Relaxed point defects in LaYO3 (Pnma)

Each is one defect in a periodic cell, named by the atoms that it adds and removes. Nearby atoms may have rearranged, and its site needn't be the most stable one. Unless it was free, the lattice is the bulk crystal's, which may come from another functional.

O in place of one La atom (La15O49Y16, charge -1), loosely relaxed in r2SCAN:
80
Lattice="0 0 11.769 -6.0892 -8.5261 5.8845 6.0892 -8.5261 5.8845" pbc="T T T"
Y -0.051 -4.155 2.982
O 0.309 -2.048 3.759
O 1.91 -4.649 4.035
O -1.178 -4.895 4.758
La 0.315 -6.456 5.769
La -0.29 -2.163 6.074
O 2.753 -6.373 6.455
O -3.418 -6.436 6.581
O 1.161 -8.95 6.956
O 1.209 -3.706 7.019
O -4.845 -9.292 7.071
O -1.792 -9.229 7.633
O -1.802 -3.692 7.62
O 4.149 -8.938 7.831
O -0.343 -6.41 8.038
La 2.72 -10.587 8.719
La -3.35 -10.635 8.81
Y -5.99 -8.449 8.761
La 3.257 -6.497 8.751
Y 0.041 -4.293 8.829
Y -0.014 -8.52 8.855
La -2.721 -6.363 8.859
O 0.375 -2.176 9.547
O 0.329 -10.642 9.571
O -4.001 -8.122 9.706
O 1.97 -8.141 9.84
O 1.893 -13.407 9.909
O 1.887 -4.923 9.896
O -1.179 -7.88 10.623
O 4.834 -7.621 10.561
O -1.178 -4.725 10.652
O -0.991 -13.012 10.879
O 3.456 -10.639 10.98
O -2.714 -10.595 11.069
La 0.276 -14.902 11.486
Y 3.041 -12.793 11.724
Y -3.143 -8.424 11.749
Y 2.943 -4.29 11.745
Y -3.016 -12.742 11.786
La -0.346 -10.713 11.841
Y 2.958 -8.549 11.8
La 0.071 -6.29 11.831
La -0.365 -2.166 11.779
O 2.534 -6.436 12.453
O -3.005 -6.358 12.568
O 1.091 -3.829 12.838
O 1.231 -12.184 12.925
O 1.22 -9.197 12.943
O -4.839 -9.212 12.979
O 4.285 -9.166 13.495
O -1.831 -9.052 13.544
O -1.855 -3.607 13.539
O -1.863 -12.215 13.677
O -0.32 -14.927 13.826
O -0.248 -6.386 14.138
La 2.747 -10.781 14.626
La -3.339 -10.597 14.577
Y 0.059 -12.892 14.667
Y 0.031 -8.604 14.723
Y 6.063 -8.526 14.703
La 3.173 -6.264 14.662
La -2.662 -6.447 14.842
O 0.34 -10.724 15.499
O 2.074 -13.157 15.611
O -4.14 -8.045 15.78
O 1.904 -7.928 15.815
O -1.301 -13.779 16.419
O -1.133 -8.063 16.576
O 5.147 -8.325 16.787
O -2.641 -10.756 16.874
O 3.332 -10.667 16.922
O -0.582 -14.946 16.978
Y 3.093 -8.541 17.599
Y 2.906 -12.822 17.671
Y -3.077 -8.593 17.665
La -0.277 -10.538 17.768
O 1.199 -12.026 18.858
O -1.957 -12.389 19.492
O -0.574 -14.932 20.629
Y -0.012 -12.79 20.573

O in place of one La atom (La15O49Y16, charge -3), loosely relaxed in r2SCAN:
80
Lattice="0 0 11.769 -6.0892 -8.5261 5.8845 6.0892 -8.5261 5.8845" pbc="T T T"
O 0.382 -2.15 3.671
O 1.908 -4.886 4.071
O -1.072 -4.755 4.831
La 0.378 -6.39 5.798
Y 3.122 -8.559 5.913
La -0.248 -2.219 5.916
O 2.805 -6.387 6.534
O -3.407 -6.367 6.598
O -4.836 -9.15 7.025
O 1.247 -3.779 7.045
O 1.263 -8.995 7.102
O 4.373 -9.355 7.573
O -1.772 -9.066 7.62
O -1.809 -3.551 7.638
O -0.339 -6.346 8.05
La 2.828 -10.724 8.745
La -3.338 -10.516 8.709
Y 0.016 -12.74 8.805
Y -0.041 -4.199 8.836
Y 0.025 -8.491 8.898
La -2.706 -6.41 8.896
La 3.211 -6.208 8.922
O 0.413 -10.583 9.624
O 0.368 -2.101 9.569
O -3.994 -8.176 9.681
O 1.988 -13.235 9.876
O 4.298 -8.123 10.018
O 1.673 -7.711 10.143
O 1.735 -4.781 10.051
O -1.256 -7.859 10.612
O -1.222 -4.811 10.624
O -0.967 -13.022 10.843
O -2.738 -10.623 10.993
O 3.431 -10.639 11.067
O 5.338 -8.295 11.077
La 0.287 -14.889 11.542
Y -2.995 -12.76 11.728
La 0.251 -6.329 11.663
Y 3.049 -12.759 11.786
Y -3.173 -8.458 11.751
Y 3.028 -8.506 11.814
La -0.311 -2.099 11.841
La -0.339 -10.714 11.881
O 2.658 -6.361 12.538
O -3.233 -6.391 12.561
O 1.209 -12.17 12.924
O 1.204 -9.155 12.949
O 1.213 -3.659 12.911
O -4.837 -9.31 12.991
O -1.86 -9.093 13.533
O -1.84 -12.155 13.557
O -1.884 -3.843 13.616
O -0.335 -14.941 13.838
O 4.065 -8.872 13.795
O -0.258 -6.416 14.031
La -3.329 -10.647 14.591
Y 0.044 -16.986 14.688
La 2.681 -10.686 14.654
Y -0.02 -8.565 14.713
La 3.272 -6.543 14.729
Y 0.07 -4.262 14.698
Y 0.012 -12.89 14.756
La -2.67 -6.312 14.756
O 0.309 -10.693 15.521
O 2.051 -13.194 15.617
O -4.156 -7.901 15.775
O 1.843 -8.028 15.908
O -1.494 -13.452 16.22
O -1.12 -7.944 16.564
O 5.101 -8.188 16.722
O 3.362 -10.692 16.897
O -2.669 -10.614 16.886
Y 2.922 -12.845 17.634
Y -3.047 -8.492 17.61
Y -2.995 -12.762 17.657
La -0.276 -10.521 17.818
O 1.269 -11.979 18.874
O -1.754 -12.073 19.389
O -0.479 -14.868 20.523
Y 0.019 -17.02 20.556

O in place of one La atom (La15O49Y16, charge -5), loosely relaxed in r2SCAN:
80
Lattice="0 0 11.769 -6.0892 -8.5261 5.8845 6.0892 -8.5261 5.8845" pbc="T T T"
Y 0.023 -4.292 2.966
O 0.31 -2.195 3.597
O 1.877 -4.911 4.069
O -1.177 -4.939 4.761
La 0.367 -6.407 5.835
Y -3.065 -8.484 5.911
Y -3.018 -4.232 5.885
La -0.169 -1.992 5.938
O 2.763 -6.367 6.529
O -3.397 -6.368 6.619
O -4.846 -9.213 7.014
O 1.171 -3.79 6.997
O 1.291 -8.909 7.146
O 4.431 -9.364 7.439
O -1.7 -9.157 7.576
O -1.921 -3.71 7.752
O -0.326 -6.337 8.07
La -3.389 -10.521 8.668
Y 0.05 -12.701 8.802
La 2.926 -10.535 8.779
Y -0.02 -4.155 8.841
Y -0.042 -8.486 8.942
La -2.689 -6.288 8.907
La 3.172 -6.323 8.932
O -3.836 -8.17 9.405
O 0.332 -2.099 9.637
O 0.414 -10.559 9.675
O 4.027 -8.239 9.802
O 1.92 -13.32 9.941
O 1.707 -4.807 10.069
O 1.503 -7.672 10.264
O -1.349 -7.792 10.606
O -1.235 -4.728 10.662
O -1.068 -13.066 10.76
O -2.86 -10.592 10.976
O 3.46 -10.668 11.103
O -5.723 -8.497 11.177
La 0.298 -14.821 11.58
Y -3.057 -12.736 11.728
Y -3.445 -8.412 11.657
La 0.184 -6.295 11.673
Y 3.024 -8.481 11.752
La -0.408 -10.67 11.917
La -0.309 -2.166 11.895
O -3.288 -6.353 12.556
O 2.705 -6.388 12.58
O 1.146 -12.231 12.867
O 1.167 -3.769 12.905
O 1.243 -9.216 12.956
O -4.598 -9.415 13.319
O -1.817 -12.121 13.487
O -1.798 -9.096 13.502
O 4.222 -8.99 13.616
O -1.912 -3.78 13.636
O -0.351 -14.936 13.858
O -0.33 -6.427 14.025
La 2.68 -10.691 14.614
Y -0.022 -12.89 14.743
La -3.219 -10.629 14.653
Y -6.031 -8.485 14.698
Y 0.007 -8.542 14.69
Y 0.007 -16.968 14.842
La 3.388 -6.456 14.762
La -2.718 -6.343 14.755
O 0.273 -10.682 15.485
O 1.985 -13.145 15.668
O 1.904 -8.017 15.828
O -4.16 -7.882 15.863
O -1.535 -13.439 16.19
O -1.068 -8.058 16.61
O 5.005 -8 16.605
O 3.318 -10.656 16.856
O -2.668 -10.631 16.98
Y 3.128 -8.535 17.633
Y -3.005 -12.799 17.664
Y 2.889 -12.79 17.669
La -0.276 -10.462 17.793
O 1.258 -11.9 18.883
O -1.8 -12.153 19.438
O -0.387 -14.846 20.36

O in place of one La atom (La15O49Y16, charge -2, atomic moments summing to 0.9 μB), loosely relaxed in r2SCAN:
80
Lattice="0 0 11.769 -6.0892 -8.5261 5.8845 6.0892 -8.5261 5.8845" pbc="T T T"
O 0.389 -2.115 3.659
O 1.879 -4.904 4.071
O -1.077 -4.678 4.821
La 0.347 -6.336 5.763
Y 3.084 -8.566 5.938
La -0.221 -2.308 5.912
O 2.782 -6.408 6.513
O -3.405 -6.324 6.573
O -4.867 -9.068 7.028
O 1.196 -3.871 7.002
O 1.254 -9.122 7.081
O -1.765 -9.066 7.594
O -1.8 -3.533 7.622
O 4.289 -9.191 7.758
O -0.34 -6.375 8.039
La 2.754 -10.762 8.687
La -3.333 -10.504 8.703
Y 0.054 -8.502 8.845
La 3.248 -6.165 8.839
La -2.709 -6.42 8.863
Y -0.052 -4.238 8.856
O 0.387 -10.611 9.586
O 0.332 -2.133 9.596
O -3.979 -8.164 9.693
O 1.989 -13.217 9.861
O 1.824 -7.783 10.013
O 1.805 -4.735 9.974
O 4.623 -7.53 10.406
O -1.238 -4.952 10.589
O -1.178 -8.045 10.661
O -0.946 -13.021 10.874
O -2.772 -10.655 11.002
O 3.472 -10.562 10.991
O 5.518 -8.265 11.187
La 0.285 -14.947 11.515
Y -2.986 -12.778 11.706
La 0.216 -6.465 11.703
Y 3.016 -12.707 11.775
La -0.37 -10.639 11.817
Y -3.191 -8.491 11.773
Y 3.002 -8.52 11.797
La -0.322 -2.049 11.861
O 2.61 -6.355 12.518
O -3.187 -6.435 12.571
O 1.237 -12.032 12.938
O 1.124 -8.991 12.852
O 1.243 -3.572 12.933
O -4.837 -9.375 13.016
O -1.869 -9.163 13.535
O -1.925 -12.284 13.624
O -1.854 -3.802 13.555
O -0.31 -14.916 13.823
O 4.026 -8.869 13.778
O -0.261 -6.404 14.029
La -3.351 -10.702 14.615
Y 0.06 -16.949 14.703
Y 0.05 -12.863 14.695
La 2.706 -10.686 14.704
Y -0.047 -8.581 14.722
Y 6.082 -8.532 14.666
La 3.217 -6.571 14.712
Y 0.059 -4.236 14.668
La -2.675 -6.322 14.795
O 0.316 -10.692 15.507
O 2.071 -13.184 15.586
O -4.207 -7.895 15.79
O 1.824 -8.062 15.914
O -1.406 -13.407 16.28
O -1.202 -7.831 16.48
O 5.085 -8.262 16.747
O -2.668 -10.618 16.892
O 3.379 -10.719 16.955
Y 2.937 -12.9 17.624
Y -3.037 -8.487 17.599
Y -3.046 -12.775 17.672
La -0.284 -10.636 17.816
O 1.249 -12.084 18.856
O -1.776 -12.101 19.394
O -0.529 -14.91 20.567
Y -0.012 -12.786 20.582

O in place of one La atom (La15O49Y16, charge -4, atomic moments summing to 0.9 μB), loosely relaxed in r2SCAN:
80
Lattice="0 0 11.769 -6.0892 -8.5261 5.8845 6.0892 -8.5261 5.8845" pbc="T T T"
Y 0.071 -4.271 2.949
O 0.364 -2.176 3.687
O 1.899 -4.921 4.091
O -1.075 -4.784 4.844
La 0.403 -6.411 5.797
La -0.249 -2.204 5.942
O 2.833 -6.4 6.501
O -3.413 -6.369 6.61
O -4.827 -9.143 7.042
O 1.293 -8.955 7.131
O 1.285 -3.799 7.075
O 4.473 -9.498 7.431
O -1.776 -9.029 7.634
O -1.805 -3.545 7.639
O -0.329 -6.334 8.041
La -3.375 -10.476 8.695
Y 0.032 -12.711 8.81
La 2.89 -10.661 8.77
Y -0.053 -4.202 8.844
Y 0.021 -8.469 8.923
Y 6.014 -8.477 8.89
La -2.736 -6.431 8.912
La 3.161 -6.199 8.905
O 0.363 -2.082 9.523
O 0.442 -10.554 9.641
O 3.939 -8.251 9.642
O -4.036 -8.183 9.694
O 1.979 -13.24 9.897
O 1.723 -4.719 10.082
O 1.531 -7.608 10.248
O -1.307 -7.831 10.597
O -1.229 -4.796 10.634
O -0.951 -13.015 10.839
O -2.738 -10.623 10.98
O 3.419 -10.661 11.095
O 5.441 -8.42 11.197
La 0.285 -14.891 11.569
Y -2.978 -12.758 11.715
Y 3.121 -8.453 11.711
La 0.237 -6.31 11.688
Y 3.052 -12.768 11.797
Y -3.184 -8.457 11.75
La -0.244 -2.116 11.807
La -0.314 -10.7 11.897
O 2.686 -6.342 12.547
O -3.246 -6.386 12.57
O 1.214 -12.171 12.942
O -4.769 -9.34 13.042
O 1.241 -9.148 12.956
O 1.241 -3.657 12.954
O -1.825 -12.162 13.548
O -1.828 -9.121 13.504
O -1.904 -3.897 13.661
O 4.073 -8.848 13.782
O -0.346 -14.955 13.85
O -0.255 -6.428 14.064
La -3.325 -10.674 14.588
La 2.683 -10.651 14.611
Y -0.017 -8.574 14.708
La 3.286 -6.574 14.724
Y 0.006 -12.905 14.768
La -2.668 -6.283 14.76
O 0.299 -10.701 15.527
O 2.03 -13.232 15.64
O -4.169 -7.868 15.793
O 1.857 -8.07 15.902
O -1.502 -13.464 16.225
O -1.103 -7.97 16.58
O 5.102 -8.158 16.679
O 3.366 -10.701 16.848
O -2.677 -10.603 16.897
Y 2.923 -12.824 17.633
Y -3.051 -8.483 17.612
Y -2.977 -12.758 17.671
Y 3.153 -8.586 17.668
La -0.265 -10.487 17.824
O 1.274 -11.945 18.869
O -1.729 -12.02 19.384
Y 0.034 -16.992 20.526
O -0.474 -14.838 20.468

O in place of one Y atom (La16O49Y15, charge +1, atomic moments summing to 1.7 μB), loosely relaxed in r2SCAN:
80
Lattice="0 0 11.769 -6.0892 -8.5261 5.8845 6.0892 -8.5261 5.8845" pbc="T T T"
O 0.418 -2.385 3.788
O 1.792 -5.136 4.113
O -1.234 -4.957 4.746
La 0.271 -6.449 5.829
Y 2.982 -4.281 5.761
Y 3.083 -8.474 5.881
La -0.265 -2.086 5.919
O -3.411 -6.38 6.592
O 2.64 -6.395 6.616
O -4.815 -9.264 6.856
O 1.204 -3.619 6.994
O 1.281 -9.049 7.118
O -1.897 -8.841 7.729
O -1.852 -3.497 7.661
O -0.328 -6.322 8.102
O 4.162 -8.843 8.209
La -3.581 -10.267 8.747
La 2.621 -10.877 8.782
Y -0.06 -4.209 8.761
Y 0.02 -8.474 8.91
La -2.764 -6.539 8.893
La 3.217 -6.234 8.896
O 5.262 -8.645 9.008
O 0.382 -2.039 9.484
O 0.364 -10.608 9.61
O 1.877 -13.151 9.901
O 1.905 -4.588 9.904
O -4.055 -8.07 9.982
O 1.751 -7.72 10.09
O 4.885 -8.185 10.258
O -1.156 -13.294 10.632
O -1.177 -7.816 10.669
O -1.142 -4.653 10.655
O -2.683 -10.664 11.039
O 3.411 -10.627 10.991
La 0.349 -14.832 11.617
La 0.295 -6.232 11.676
Y 3.065 -12.759 11.821
Y 2.869 -8.578 11.779
Y -2.93 -8.547 11.832
La -0.143 -2.209 11.774
La -0.323 -10.831 11.851
O -3.393 -6.368 12.533
O 2.683 -6.414 12.522
O -5.003 -8.899 12.745
O 1.115 -3.878 12.819
O 1.114 -12.372 12.884
O 1.234 -9.305 12.961
O -1.887 -12.48 13.607
O -1.786 -9.38 13.572
O 4.177 -8.916 13.569
O -1.948 -3.846 13.684
O -0.585 -14.739 13.81
O -0.399 -6.515 13.938
La -3.35 -10.833 14.635
La 2.821 -10.499 14.712
Y -0.033 -8.603 14.687
La 3.348 -6.54 14.749
Y 0.038 -4.369 14.727
Y 0.051 -12.762 14.829
La -2.756 -6.218 14.786
O 0.451 -10.712 15.55
O 1.984 -8.185 15.801
O -4.235 -7.767 15.815
O 1.805 -13.57 15.932
O -1.213 -13.625 16.497
O 4.918 -7.875 16.504
O -1.03 -8.132 16.614
O -2.63 -10.675 16.826
O 3.502 -10.591 17.06
La 0.469 -15.094 17.469
Y 3.039 -12.765 17.644
Y -3.05 -8.504 17.571
Y -2.955 -12.774 17.717
La -0.295 -10.484 17.803
O 1.199 -12.093 18.8
O -1.855 -11.937 19.414
O -0.367 -14.851 19.746
Y -0.127 -12.746 20.5
Y 0.055 -16.967 20.554

O in place of one Y atom (La16O49Y15, charge -1), loosely relaxed in r2SCAN:
80
Lattice="0 0 11.769 -6.0892 -8.5261 5.8845 6.0892 -8.5261 5.8845" pbc="T T T"
O 0.576 -2.499 3.911
O 1.805 -5.211 4.134
O -1.229 -4.995 4.744
La 0.315 -6.492 5.843
Y 2.972 -4.226 5.764
Y 3.079 -8.484 5.92
Y -3.046 -4.277 5.912
La -0.309 -2.081 5.907
O -3.451 -6.414 6.547
O 2.73 -6.36 6.609
O -4.834 -9.26 6.816
O 1.142 -8.88 7.009
O 1.19 -3.598 6.992
O -1.921 -8.811 7.731
O -1.892 -3.569 7.688
O 3.928 -8.758 8.115
O -0.351 -6.308 8.096
La -3.593 -10.244 8.741
La 2.703 -10.84 8.817
Y -0.032 -4.207 8.762
Y 0.011 -8.459 8.918
La -2.775 -6.516 8.854
La 3.371 -6.267 8.876
O 4.973 -9.026 9.105
O 0.33 -2.035 9.467
O 0.394 -10.584 9.605
O 1.951 -13.136 9.829
O 1.916 -4.603 9.922
O -4.054 -8.048 9.964
O 1.727 -7.69 10.107
O 4.745 -8.2 10.304
O -1.149 -13.3 10.647
O -1.202 -7.751 10.646
O -1.127 -4.604 10.677
O -2.627 -10.624 11.004
O 3.365 -10.666 11.063
La 0.323 -6.205 11.647
Y 2.878 -8.558 11.777
Y -2.928 -8.525 11.82
La -0.177 -2.223 11.751
La 0.205 -14.887 11.922
La -0.332 -10.834 11.862
O -3.413 -6.362 12.515
O 2.691 -6.408 12.545
O -5.027 -8.897 12.695
O 1.127 -3.855 12.837
O 1.092 -12.427 12.86
O 1.235 -9.329 12.968
O -1.907 -12.283 13.575
O -1.776 -9.302 13.557
O 4.176 -8.918 13.589
O -1.884 -3.804 13.668
O -0.375 -6.504 13.915
O -0.452 -14.789 13.997
La -3.339 -10.769 14.64
La 2.826 -10.509 14.716
Y -0.005 -8.589 14.676
Y -6.002 -8.412 14.66
Y 0.012 -12.772 14.791
La 3.392 -6.543 14.78
La -2.737 -6.245 14.765
Y 0.076 -4.389 14.75
O 0.46 -10.699 15.541
O -4.08 -7.962 15.651
O 2.004 -8.186 15.794
O 1.817 -13.524 15.919
O -1.205 -13.564 16.528
O 4.924 -7.909 16.513
O -1.024 -8.128 16.593
O -2.612 -10.676 16.852
O 3.472 -10.592 17.067
La 0.431 -15.17 17.309
Y -3.051 -8.505 17.542
Y -2.945 -12.772 17.726
Y 3.013 -12.768 17.657
La -0.294 -10.488 17.79
O 1.245 -12.002 18.833
O -1.83 -11.936 19.434
O -0.345 -14.85 19.701
Y -0.072 -12.766 20.521

O in place of one Y atom (La16O49Y15, charge -3), loosely relaxed in r2SCAN:
80
Lattice="0 0 11.769 -6.0892 -8.5261 5.8845 6.0892 -8.5261 5.8845" pbc="T T T"
O 0.487 -2.435 3.78
O 1.813 -5.15 4.145
O -1.231 -4.994 4.72
La 0.339 -6.52 5.82
Y 2.994 -4.229 5.799
La -0.249 -1.902 5.805
Y -2.994 -4.277 5.946
Y 3.069 -8.543 5.993
O -3.415 -6.391 6.628
O 2.719 -6.353 6.607
O -4.749 -9.298 6.852
O 0.988 -8.821 6.859
O 1.223 -3.552 7.007
O 4.441 -9.524 7.574
O -1.897 -8.793 7.749
O -1.896 -3.604 7.73
O -0.305 -6.298 8.09
O 3.484 -8.673 8.294
La 2.805 -10.925 8.849
La -3.564 -10.221 8.761
Y -0.017 -4.174 8.762
Y 0.087 -8.45 8.885
La -2.715 -6.507 8.903
La 3.419 -6.269 8.878
O 0.429 -10.57 9.58
O 0.348 -2.039 9.572
O 1.955 -13.146 9.871
O 1.924 -4.622 9.915
O -4.005 -8.092 9.987
O 1.765 -7.651 10.136
O -1.136 -7.821 10.645
O -1.155 -4.708 10.631
O -1.134 -13.281 10.651
O -2.635 -10.633 11.021
O 5.027 -8.218 11.031
O 3.413 -10.67 11.102
La 0.354 -6.22 11.641
La 0.261 -14.879 11.846
La -0.291 -10.773 11.844
Y -2.904 -8.509 11.839
Y 3.009 -8.49 11.786
La -0.229 -2.159 11.862
O -3.375 -6.387 12.521
O 2.699 -6.357 12.595
O 1.113 -12.373 12.842
O 1.099 -3.869 12.809
O 1.246 -9.286 12.946
O -4.826 -9.027 12.945
O -1.746 -9.309 13.55
O -1.902 -12.291 13.583
O -1.904 -3.979 13.66
O 4.115 -8.874 13.78
O -0.447 -14.797 13.942
O -0.343 -6.512 13.91
La -3.355 -10.751 14.591
La 2.779 -10.539 14.684
Y 0.013 -8.577 14.668
Y -6.024 -8.442 14.737
Y 0.09 -4.402 14.736
Y 0.03 -12.786 14.76
La 3.388 -6.572 14.831
La -2.717 -6.259 14.779
O 0.406 -10.7 15.509
O 1.939 -8.132 15.839
O -4.212 -7.788 15.833
O 1.84 -13.502 15.868
O -1.204 -13.488 16.515
O -1.112 -8.041 16.502
O 4.909 -7.896 16.58
O -2.608 -10.646 16.834
O 3.384 -10.655 16.937
La 0.365 -15.133 17.389
Y 3.019 -12.794 17.628
Y -3.033 -8.485 17.57
Y -2.973 -12.741 17.712
La -0.309 -10.531 17.756
O 1.246 -12.029 18.823
O -1.811 -11.927 19.417
O -0.331 -14.852 19.789
Y -0.06 -12.748 20.529

O in place of one Y atom (La16O49Y15, charge -5), loosely relaxed in r2SCAN:
80
Lattice="0 0 11.769 -6.0892 -8.5261 5.8845 6.0892 -8.5261 5.8845" pbc="T T T"
O 0.053 -2.298 3.462
O 1.785 -4.854 4.075
O -1.285 -4.986 4.601
La 0.151 -1.907 5.713
La 0.315 -6.449 5.769
Y 3.038 -4.27 5.829
Y -2.982 -4.292 5.898
O 2.684 -6.407 6.535
O -3.404 -6.424 6.595
O -4.765 -9.292 6.842
O 1.031 -8.912 6.817
O 1.138 -3.71 6.962
O 4.292 -9.202 7.263
O -1.936 -8.905 7.726
O -2.057 -4.032 7.893
O -0.31 -6.405 8.072
La -3.625 -10.287 8.703
Y 0.056 -12.672 8.761
Y 0.083 -8.555 8.817
La 3.461 -6.488 8.839
Y -0.035 -4.256 8.796
La -2.735 -6.487 8.868
La 3.659 -10.305 9.044
O 0.199 -2.11 9.499
O 0.46 -10.614 9.58
O 1.886 -4.76 9.909
O 1.842 -13.379 9.997
O -4.102 -8.159 10.013
O 4.317 -8.246 9.961
O 1.715 -7.805 10.105
O -1.182 -13.269 10.575
O -1.133 -7.992 10.621
O -1.212 -4.913 10.622
O -2.92 -10.652 10.99
O 3.731 -10.672 11.479
La 0.403 -6.385 11.541
La 0.271 -14.931 11.642
La -0.301 -10.658 11.826
Y -2.926 -8.484 11.825
Y 3.235 -8.456 11.909
La -0.318 -2.072 11.868
O 5.496 -8.392 12.285
O -3.453 -6.396 12.537
O 2.783 -6.327 12.558
O 1.191 -12.176 12.847
O 1.224 -9.173 12.845
O 1.103 -3.819 12.753
O -4.471 -9.305 13.201
O -1.839 -12.163 13.48
O -1.675 -9.305 13.472
O -1.887 -3.688 13.537
O -0.452 -14.704 13.745
O -0.442 -6.479 13.788
O 3.766 -8.776 14.133
La 2.719 -10.733 14.493
Y 6.024 -8.501 14.538
La -3.335 -10.734 14.575
Y 0.029 -8.519 14.624
Y 0.015 -4.422 14.586
Y 0.005 -12.803 14.656
La -2.807 -6.356 14.829
La 3.418 -6.382 14.842
O 0.391 -10.658 15.454
O 1.811 -13.521 15.81
O -4.296 -7.891 15.828
O 1.679 -7.727 15.873
O -1.249 -13.484 16.408
O -1.228 -7.932 16.387
O 4.867 -7.826 16.441
O -2.591 -10.651 16.837
O 3.276 -10.707 16.774
La 0.302 -14.943 17.485
Y 2.984 -8.568 17.48
Y 3.012 -12.776 17.623
Y -3.04 -8.515 17.562
Y -3.02 -12.745 17.659
La -0.302 -10.635 17.706
O 0.981 -12.39 18.506
O -1.854 -11.993 19.415
O -0.312 -14.796 19.88

O in place of one Y atom (La16O49Y15, charge -2, atomic moments summing to 0.9 μB), loosely relaxed in r2SCAN:
80
Lattice="0 0 11.769 -6.0892 -8.5261 5.8845 6.0892 -8.5261 5.8845" pbc="T T T"
O 0.457 -2.416 3.765
O 1.806 -5.151 4.144
O -1.233 -5.007 4.735
La 0.332 -6.503 5.828
Y 2.993 -4.232 5.791
La -0.269 -1.909 5.799
Y 3.09 -8.492 5.92
Y -3.004 -4.287 5.953
O -3.42 -6.401 6.628
O 2.727 -6.36 6.62
O -4.787 -9.281 6.837
O 1.112 -8.866 6.951
O 1.208 -3.566 6.986
O 4.544 -9.47 7.633
O -1.881 -8.82 7.736
O -1.911 -3.597 7.732
O -0.316 -6.303 8.088
O 3.656 -8.7 8.331
Y -0.028 -4.18 8.736
La -3.584 -10.224 8.759
La 2.734 -10.972 8.862
Y 0.075 -8.455 8.903
La -2.725 -6.507 8.902
La 3.4 -6.207 8.895
O 0.336 -2.031 9.517
O 0.412 -10.587 9.592
O 1.95 -13.139 9.863
O 1.913 -4.588 9.918
O -4.01 -8.086 9.979
O 1.78 -7.655 10.102
O -1.134 -4.653 10.65
O -1.133 -13.279 10.661
O -1.141 -7.806 10.652
O -2.645 -10.635 11.017
O 4.983 -8.215 10.955
O 3.386 -10.685 11.087
La 0.344 -6.213 11.649
Y -2.908 -8.511 11.836
Y 2.987 -8.502 11.768
La -0.181 -2.214 11.781
La 0.252 -14.878 11.874
La -0.299 -10.795 11.854
O -3.373 -6.385 12.518
O 2.683 -6.362 12.568
O 1.103 -12.396 12.848
O 1.106 -3.878 12.819
O -4.857 -9.005 12.898
O 1.251 -9.311 12.968
O -1.916 -12.301 13.601
O -1.753 -9.307 13.559
O -1.928 -3.971 13.684
O 4.115 -8.88 13.75
O -0.344 -6.517 13.918
O -0.456 -14.8 13.973
La -3.363 -10.748 14.596
La 2.799 -10.529 14.695
Y 0.012 -8.588 14.676
Y 0.072 -4.394 14.743
Y 0.036 -12.773 14.776
La 3.374 -6.551 14.786
La -2.72 -6.269 14.772
O 0.44 -10.698 15.544
O 1.959 -8.139 15.838
O -4.191 -7.815 15.805
O 1.849 -13.496 15.871
O -1.211 -13.478 16.517
O -1.069 -8.077 16.549
O 4.911 -7.863 16.544
O -2.622 -10.644 16.846
O 3.44 -10.619 17.026
La 0.36 -15.155 17.348
Y 3.014 -12.796 17.643
Y -3.035 -8.489 17.568
Y -2.964 -12.738 17.719
La -0.301 -10.512 17.786
O 1.234 -12.036 18.834
O -1.831 -11.93 19.433
O -0.362 -14.849 19.753
Y -0.087 -12.767 20.529
Y 0.066 -16.943 20.591

O in place of one Y atom (La16O49Y15, charge -4, atomic moments summing to 0.9 μB), loosely relaxed in r2SCAN:
80
Lattice="0 0 11.769 -6.0892 -8.5261 5.8845 6.0892 -8.5261 5.8845" pbc="T T T"
O 0.458 -2.404 3.757
O 1.834 -5.12 4.152
O -1.221 -4.918 4.708
La 0.338 -6.501 5.771
Y 3.023 -4.242 5.824
La -0.26 -1.898 5.804
Y -2.991 -4.286 5.963
Y 3.008 -8.589 6.057
O 2.745 -6.372 6.604
O 0.826 -8.771 6.655
O -3.393 -6.389 6.653
O -4.74 -9.251 6.873
O 1.24 -3.533 6.99
O 4.371 -9.634 7.438
O -1.856 -3.605 7.721
O -1.867 -8.8 7.755
O -0.243 -6.303 8.053
O 2.766 -8.614 8.514
La -3.543 -10.214 8.759
Y 0.251 -8.441 8.842
Y 0.017 -4.18 8.756
La 2.947 -10.927 8.877
La -2.644 -6.538 8.931
La 3.434 -6.351 8.903
O 0.37 -2.042 9.544
O 0.485 -10.566 9.577
O 1.967 -13.185 9.9
O 1.998 -4.576 9.865
O -3.997 -8.106 9.983
O 1.647 -7.478 10.329
O -1.13 -7.868 10.597
O -1.195 -4.772 10.554
O -1.105 -13.301 10.663
O -2.622 -10.653 11.009
O 4.982 -8.175 10.96
O 3.419 -10.653 11.171
La 0.282 -6.209 11.694
La 0.267 -14.936 11.849
La -0.27 -10.761 11.827
Y -2.892 -8.528 11.828
Y 2.996 -8.459 11.794
La -0.243 -2.105 11.889
O -3.321 -6.408 12.508
O 2.713 -6.336 12.661
O 1.113 -3.849 12.798
O 1.141 -12.34 12.868
O 1.235 -9.277 12.943
O -4.859 -8.98 12.9
O -1.749 -9.304 13.548
O -1.869 -12.272 13.576
O -1.846 -4.028 13.607
O 4.135 -8.868 13.754
O -0.45 -14.804 13.943
O -0.312 -6.516 13.958
La -3.332 -10.778 14.621
La 2.782 -10.542 14.644
Y 0.018 -8.592 14.686
Y -6.019 -8.452 14.738
Y 0.12 -4.388 14.724
Y 0.04 -12.803 14.761
La -2.687 -6.284 14.798
La 3.414 -6.575 14.875
O 0.387 -10.712 15.51
O 1.938 -8.122 15.812
O 1.841 -13.54 15.871
O -4.232 -7.793 15.862
O -1.221 -7.902 16.388
O -1.167 -13.477 16.549
O 4.901 -7.932 16.588
O 3.351 -10.682 16.855
O -2.601 -10.642 16.86
La 0.388 -15.154 17.39
Y 3.026 -12.794 17.612
Y -3.009 -8.477 17.588
Y -2.972 -12.771 17.723
La -0.32 -10.608 17.772
O 1.28 -12.04 18.834
O -1.793 -11.955 19.433
O -0.297 -14.853 19.795
Y -0.007 -12.756 20.549
